Relaxed structures from a DFT study of interstitial F next to interstitial H in HfO2 (P21/c)

They can include metastable forms, forms that only their symmetry keeps from distorting, and reference structures, such as a clean host or a free molecule. Many lattices were held, and may come from another functional. Learned potentials proposed many of the starting structures, and made any amorphous part.

A supercell with the defect (1 F, 1 H, 32 Hf and 64 O atoms, charge +1, net moment 1 μB), relaxed in r2SCAN:
98
Lattice="1.7293 0 -10.4475 9.3624 0 5.2101 -5.1136 -10.3633 0.0068" pbc="T T T"
Hf 0.407 -2.389 -9.372
O -1.497 -8.289 -9.291
Hf -2.487 -10.202 -8.943
H -1.787 -7.518 -8.775
O 4.371 -0.839 -8.657
O -0.741 -5.998 -8.633
O 1.058 -9.009 -7.947
O 1.056 -3.839 -7.936
O 1.571 -1.329 -7.762
O 1.57 -6.496 -7.726
O -1.781 -9.541 -6.991
O 3.372 -4.312 -7.025
Hf -0.041 -5.387 -6.735
Hf 5.089 -5.387 -6.749
Hf 5.079 -0.214 -6.743
Hf 2.199 -7.991 -6.304
Hf 2.187 -2.813 -6.315
Hf 7.295 -2.803 -6.323
O -1.205 -6.925 -6.038
O 3.92 -6.905 -6.039
O 3.905 -1.725 -6.029
O 0.629 -9.109 -5.339
O 5.722 -9.078 -5.325
O 0.613 -3.929 -5.327
O 5.72 -3.917 -5.331
O 1.098 -1.278 -5.156
O 1.11 -6.44 -5.111
O 6.242 -6.421 -5.133
O 6.213 -1.26 -5.11
O -2.129 -8.705 -4.446
O 2.928 -8.631 -4.41
O 2.919 -3.455 -4.411
O 8.036 -3.443 -4.428
Hf -0.431 -7.557 -4.129
Hf 4.648 -7.565 -4.144
Hf -0.471 -2.389 -4.143
Hf 4.631 -2.363 -4.133
Hf -3.421 -10.184 -3.764
Hf 1.762 -10.155 -3.706
Hf 1.759 -4.97 -3.692
Hf 6.864 -4.916 -3.706
O -1.638 -6.071 -3.407
O 3.495 -6.038 -3.424
O 3.424 -0.877 -3.397
O 8.597 -0.877 -3.438
O 0.241 -9.031 -2.733
O 5.3 -9.036 -2.73
O 0.186 -3.841 -2.715
O 5.296 -3.835 -2.722
O 0.677 -6.522 -2.497
O 5.825 -6.53 -2.524
O 0.713 -1.317 -2.509
O 5.751 -1.307 -2.49
O -2.348 -9.052 -2.266
O 2.515 -9.51 -1.8
O 2.484 -4.358 -1.783
O 7.599 -4.307 -1.801
Hf 9.336 -0.231 -1.566
Hf -0.896 -5.4 -1.519
Hf 4.226 -5.404 -1.529
Hf 4.19 -0.202 -1.544
Hf 1.345 -8.002 -1.103
Hf 6.417 -7.998 -1.102
Hf 1.338 -2.81 -1.098
Hf 6.419 -2.793 -1.088
O 3.123 -1.817 -0.873
O 3.074 -6.933 -0.817
O 8.152 -1.734 -0.826
O -2.065 -6.901 -0.721
F -3.012 -9.93 -0.428
O -0.271 -9.076 -0.111
O 4.868 -9.122 -0.111
O -0.24 -3.935 -0.107
O 4.874 -3.941 -0.106
O 5.369 -6.46 0.111
O 0.294 -6.418 0.111
O 0.212 -1.284 0.098
O 5.36 -1.23 0.105
O 2.058 -8.631 0.816
O 7.169 -3.453 0.811
O 2.062 -3.413 0.818
Hf 3.784 -7.559 1.091
Hf -1.182 -7.491 1.12
Hf 3.809 -2.375 1.074
Hf 0.898 -10.154 1.533
Hf 6.009 -4.973 1.521
Hf 0.917 -4.93 1.527
O 2.638 -6.027 1.787
O 7.751 -0.853 1.789
O 4.475 -9.054 2.524
O 4.44 -3.849 2.495
O 4.929 -6.541 2.728
O 4.929 -1.33 2.717
O 1.638 -9.502 3.428
O 6.74 -4.334 3.42
Hf 8.475 -0.216 3.697
Hf 5.563 -7.944 4.149
O 7.289 -1.733 4.386

A supercell with the defect (1 F, 1 H, 32 Hf and 64 O atoms, charge +1, net moment 1 μB), relaxed in HSE06:
98
Lattice="1.7293 0 -10.4475 9.3624 0 5.2101 -5.1136 -10.3633 0.0068" pbc="T T T"
Hf 0.402 -2.386 -9.375
O -1.496 -8.289 -9.301
Hf -2.488 -10.2 -8.941
H -1.777 -7.518 -8.784
O -0.75 -6.014 -8.619
O 4.361 -0.851 -8.648
O 1.07 -9.009 -7.956
O 1.066 -3.839 -7.945
O 1.561 -1.326 -7.758
O 1.559 -6.496 -7.723
O -1.773 -9.53 -7.006
O 3.381 -4.295 -7.044
Hf -0.042 -5.389 -6.736
Hf 5.081 -5.385 -6.75
Hf 5.073 -0.215 -6.745
Hf 2.204 -7.991 -6.303
Hf 2.189 -2.813 -6.316
Hf 7.3 -2.802 -6.324
O -1.213 -6.911 -6.022
O 3.909 -6.886 -6.019
O 3.896 -1.712 -6.015
O 0.638 -9.107 -5.349
O 5.72 -9.071 -5.328
O 0.624 -3.927 -5.336
O 5.731 -3.916 -5.339
O 1.1 -6.441 -5.106
O 6.231 -6.422 -5.125
O 1.092 -1.278 -5.149
O 6.201 -1.26 -5.104
O -2.138 -8.701 -4.44
O 2.936 -8.646 -4.427
O 2.929 -3.471 -4.43
O 8.046 -3.459 -4.446
Hf -0.441 -7.558 -4.132
Hf 4.644 -7.566 -4.14
Hf -0.473 -2.387 -4.143
Hf 4.627 -2.365 -4.135
Hf -3.412 -10.183 -3.768
Hf 1.765 -10.152 -3.709
Hf 1.763 -4.971 -3.693
Hf 6.869 -4.915 -3.705
O -1.645 -6.079 -3.393
O 3.483 -6.055 -3.406
O 3.424 -0.886 -3.382
O 8.585 -0.893 -3.422
O 0.246 -9.035 -2.74
O 5.306 -9.039 -2.732
O 0.197 -3.844 -2.723
O 5.307 -3.837 -2.73
O 0.666 -6.522 -2.492
O 5.815 -6.531 -2.515
O 0.705 -1.317 -2.505
O 5.749 -1.312 -2.484
O -2.341 -9.066 -2.243
O 2.522 -9.495 -1.818
O 2.495 -4.342 -1.8
O 7.613 -4.293 -1.818
Hf 9.331 -0.23 -1.567
Hf -0.9 -5.4 -1.522
Hf 4.223 -5.406 -1.529
Hf 4.211 -0.22 -1.539
Hf 1.349 -8.002 -1.104
Hf 6.426 -8.004 -1.093
Hf 1.344 -2.812 -1.101
Hf 6.429 -2.8 -1.087
O 3.12 -1.808 -0.859
O 3.063 -6.918 -0.799
O 8.144 -1.718 -0.808
O -2.073 -6.892 -0.714
F -3.03 -9.921 -0.439
O -0.258 -9.077 -0.118
O 4.875 -9.124 -0.115
O -0.229 -3.932 -0.117
O 4.887 -3.94 -0.113
O 5.356 -6.46 0.12
O 0.282 -6.419 0.117
O 0.201 -1.282 0.103
O 5.356 -1.234 0.111
O 2.069 -8.647 0.798
O 7.183 -3.469 0.795
O 2.072 -3.428 0.8
Hf 3.78 -7.558 1.091
Hf -1.183 -7.491 1.118
Hf 3.804 -2.375 1.074
Hf 0.905 -10.152 1.535
Hf 6.013 -4.971 1.52
Hf 0.92 -4.927 1.525
O 2.627 -6.042 1.804
O 7.743 -0.868 1.807
O 4.492 -9.054 2.52
O 4.45 -3.849 2.488
O 4.916 -6.536 2.738
O 4.919 -1.327 2.723
O 1.651 -9.484 3.411
O 6.75 -4.318 3.404
Hf 8.476 -0.215 3.696
Hf 5.553 -7.931 4.158
O 7.278 -1.714 4.403

A supercell with the defect (1 F, 1 H, 32 Hf and 64 O atoms, charge +1, net moment 1 μB), relaxed in PBEsol:
98
Lattice="1.7293 0 -10.4475 9.3624 0 5.2101 -5.1136 -10.3633 0.0068" pbc="T T T"
Hf 0.41 -2.384 -9.37
O -1.498 -8.283 -9.297
Hf -2.487 -10.193 -8.943
H -1.765 -7.47 -8.793
O -0.754 -6.01 -8.628
O 4.367 -0.841 -8.649
O 1.059 -9.01 -7.944
O 1.055 -3.839 -7.934
O 1.572 -1.328 -7.763
O 1.566 -6.495 -7.725
O -1.775 -9.534 -6.987
O 3.378 -4.31 -7.027
Hf -0.042 -5.392 -6.733
Hf 5.096 -5.394 -6.749
Hf 5.085 -0.22 -6.738
Hf 2.198 -7.997 -6.304
Hf 2.186 -2.818 -6.314
Hf 7.294 -2.809 -6.324
O -1.214 -6.921 -6.03
O 3.917 -6.903 -6.039
O 3.902 -1.721 -6.025
O 0.633 -9.11 -5.335
O 5.724 -9.08 -5.327
O 0.614 -3.932 -5.325
O 5.72 -3.916 -5.33
O 1.095 -1.28 -5.157
O 1.107 -6.441 -5.111
O 6.243 -6.419 -5.136
O 6.213 -1.259 -5.111
O -2.107 -8.73 -4.467
O 2.933 -8.633 -4.413
O 2.922 -3.457 -4.414
O 8.042 -3.447 -4.432
Hf -0.425 -7.552 -4.124
Hf 4.655 -7.559 -4.149
Hf -0.471 -2.384 -4.143
Hf 4.633 -2.356 -4.13
Hf -3.428 -10.179 -3.757
Hf 1.761 -10.15 -3.704
Hf 1.757 -4.964 -3.693
Hf 6.859 -4.909 -3.708
O -1.641 -6.077 -3.404
O 3.493 -6.038 -3.423
O 3.413 -0.885 -3.393
O 8.594 -0.88 -3.434
O 0.242 -9.028 -2.729
O 5.303 -9.034 -2.73
O 0.186 -3.841 -2.714
O 5.295 -3.832 -2.721
O 0.679 -6.522 -2.497
O 5.822 -6.527 -2.528
O 0.708 -1.319 -2.51
O 5.744 -1.303 -2.492
O -2.354 -9.054 -2.278
O 2.521 -9.507 -1.802
O 2.486 -4.357 -1.785
O 7.601 -4.303 -1.805
Hf 9.339 -0.237 -1.563
Hf -0.892 -5.405 -1.518
Hf 4.225 -5.408 -1.529
Hf 4.173 -0.195 -1.549
Hf 1.344 -8.007 -1.102
Hf 6.408 -7.996 -1.11
Hf 1.336 -2.815 -1.098
Hf 6.412 -2.794 -1.089
O 3.12 -1.819 -0.87
O 3.072 -6.932 -0.813
O 8.147 -1.731 -0.824
O -2.061 -6.901 -0.721
F -3.012 -9.944 -0.409
O -0.269 -9.074 -0.108
O 4.872 -9.121 -0.11
O -0.239 -3.935 -0.105
O 4.873 -3.943 -0.105
O 5.369 -6.461 0.109
O 0.296 -6.416 0.111
O 0.211 -1.283 0.098
O 5.357 -1.228 0.104
O 2.06 -8.632 0.815
O 7.171 -3.455 0.807
O 2.064 -3.413 0.816
Hf 3.785 -7.555 1.093
Hf -1.176 -7.493 1.12
Hf 3.811 -2.37 1.075
Hf 0.895 -10.151 1.531
Hf 6.008 -4.969 1.52
Hf 0.916 -4.924 1.529
O 2.636 -6.027 1.791
O 7.746 -0.855 1.791
O 4.467 -9.056 2.522
O 4.442 -3.85 2.496
O 4.931 -6.546 2.725
O 4.929 -1.331 2.717
O 1.638 -9.504 3.427
O 6.744 -4.334 3.417
Hf 8.475 -0.221 3.698
Hf 5.576 -7.963 4.142
O 7.286 -1.733 4.391

A supercell with the defect (1 F, 1 H, 32 Hf and 64 O atoms, charge +1, net moment 1 μB), relaxed in RPBE:
98
Lattice="1.7293 0 -10.4475 9.3624 0 5.2101 -5.1136 -10.3633 0.0068" pbc="T T T"
Hf 0.411 -2.393 -9.37
O -1.5 -8.282 -9.263
Hf -2.491 -10.205 -8.935
H -1.802 -7.494 -8.768
O -0.725 -5.971 -8.66
O 4.385 -0.821 -8.668
O 1.041 -9.009 -7.938
O 1.04 -3.837 -7.925
O 1.585 -1.337 -7.766
O 1.586 -6.499 -7.732
O -1.8 -9.57 -6.959
O 3.352 -4.346 -6.992
Hf 5.096 -5.388 -6.75
Hf -0.042 -5.387 -6.735
Hf 5.085 -0.217 -6.739
Hf 2.196 -7.993 -6.305
Hf 2.184 -2.816 -6.31
Hf 7.291 -2.804 -6.323
O -1.19 -6.953 -6.068
O 3.944 -6.941 -6.076
O 3.924 -1.755 -6.054
O 0.621 -9.113 -5.33
O 5.72 -9.087 -5.318
O 0.597 -3.935 -5.314
O 5.703 -3.921 -5.322
O 1.108 -1.276 -5.163
O 1.122 -6.438 -5.119
O 6.257 -6.415 -5.144
O 6.228 -1.257 -5.119
O -2.115 -8.716 -4.466
O 2.909 -8.597 -4.377
O 2.897 -3.426 -4.378
O 8.013 -3.408 -4.394
Hf 4.652 -7.562 -4.15
Hf -0.421 -7.558 -4.13
Hf -0.47 -2.388 -4.142
Hf 4.634 -2.362 -4.13
Hf -3.43 -10.18 -3.759
Hf 1.762 -10.157 -3.704
Hf 1.753 -4.969 -3.689
Hf 6.859 -4.915 -3.706
O 3.515 -6.003 -3.458
O 8.623 -0.842 -3.471
O -1.624 -6.054 -3.435
O 3.431 -0.859 -3.42
O 0.237 -9.028 -2.726
O 5.286 -9.032 -2.724
O 0.169 -3.836 -2.704
O 5.28 -3.83 -2.712
O 0.69 -6.525 -2.504
O 5.836 -6.53 -2.539
O 0.726 -1.318 -2.512
O 5.759 -1.305 -2.5
O -2.347 -9.021 -2.296
O 2.496 -9.546 -1.763
O 7.574 -4.339 -1.768
O 2.46 -4.393 -1.747
Hf 4.173 -0.185 -1.555
Hf 9.339 -0.234 -1.563
Hf -0.893 -5.402 -1.517
Hf 4.227 -5.402 -1.529
Hf 1.344 -8.003 -1.101
Hf 6.407 -7.994 -1.112
Hf 1.336 -2.809 -1.095
Hf 6.409 -2.788 -1.088
O 3.099 -6.968 -0.85
O 3.141 -1.845 -0.904
O 8.171 -1.769 -0.86
O -2.055 -6.913 -0.731
F -2.988 -9.944 -0.421
O -0.28 -9.076 -0.106
O 4.854 -9.121 -0.103
O -0.255 -3.941 -0.096
O 4.858 -3.947 -0.096
O 5.387 -6.459 0.101
O 0.31 -6.415 0.102
O 0.22 -1.285 0.093
O 5.368 -1.222 0.094
O 2.04 -3.378 0.849
O 7.145 -3.419 0.844
O 2.034 -8.594 0.853
Hf 3.785 -7.558 1.091
Hf -1.179 -7.493 1.12
Hf 3.812 -2.373 1.074
Hf 0.893 -10.153 1.53
Hf 6.005 -4.973 1.521
Hf 0.915 -4.93 1.528
O 2.663 -5.99 1.752
O 7.773 -0.816 1.754
O 4.454 -9.051 2.531
O 4.425 -3.844 2.504
O 4.944 -6.546 2.715
O 4.945 -1.334 2.708
O 6.719 -4.365 3.45
O 1.613 -9.54 3.463
Hf 8.473 -0.218 3.699
Hf 5.571 -7.954 4.14
O 7.311 -1.771 4.352
